Relaxed point defects in SeCd4S3 (R-3m)

Each is one defect in a periodic cell, named by the atoms that it adds and removes. Nearby atoms may have rearranged, and its site needn't be the most stable one. Unless it was free, the lattice is the bulk crystal's, which may come from another functional.

Cl in place of one S atom (Cd28ClS20Se7, charge +1), relaxed in r2SCAN:
56
Lattice="-9.7438 3.3753 0 -1.9488 10.126 0 -1.9488 -1.1251 -12.7276" pbc="T T T"
Se -3.904 2.321 -12.692
Se -9.771 5.578 -12.669
Se -11.646 8.961 -12.677
Cd -7.789 4.494 -11.055
Cd -5.854 7.872 -11.057
Cd -11.688 11.267 -11.054
Cd -5.861 1.124 -11.049
Cd -11.736 4.488 -11.025
Cd -3.905 4.534 -11.024
Cd -9.717 7.86 -11.018
S -3.909 0.018 -9.47
S -9.754 3.342 -9.472
S -5.87 3.416 -9.542
S -3.911 6.738 -9.493
S -7.791 6.78 -9.498
S -9.747 10.128 -9.482
S -11.677 6.714 -9.429
Cd -3.903 2.237 -7.954
Cd -7.815 2.261 -7.958
Cd -9.748 5.628 -7.932
Cd -5.826 5.634 -7.944
Cd -11.687 8.998 -7.935
Cd -7.805 8.991 -7.927
Cd -3.9 9.006 -7.923
S -5.896 1.172 -6.397
S -3.891 4.439 -6.395
S -7.779 4.543 -6.414
S -1.927 1.07 -6.293
S -9.729 7.883 -6.338
S -5.828 7.902 -6.35
S -11.735 11.225 -6.34
Cd -9.653 3.417 -4.883
Cd -3.899 6.643 -4.885
Cd -5.93 10.183 -4.885
Cd -5.847 3.379 -4.806
Cd -1.939 3.364 -4.816
Cd -7.789 6.764 -4.817
Cd -9.775 10.125 -4.82
S -3.879 2.229 -3.263
S -5.833 5.634 -3.294
Cl -3.893 9.006 -3.258
S -9.801 12.367 -3.26
S -9.752 5.619 -3.21
S -1.95 5.642 -3.236
S -7.742 9.008 -3.233
Cd -7.8 4.493 -1.685
Cd -3.903 4.51 -1.688
Cd -9.745 7.874 -1.686
Cd -7.773 11.255 -1.686
Cd -1.944 1.246 -1.602
Cd -5.959 7.834 -1.613
Cd -1.846 7.814 -1.607
Se -3.92 6.803 -0.1
Se -5.857 3.371 -0.043
Se -1.968 10.107 -0.018
Se -5.82 10.153 -0.032
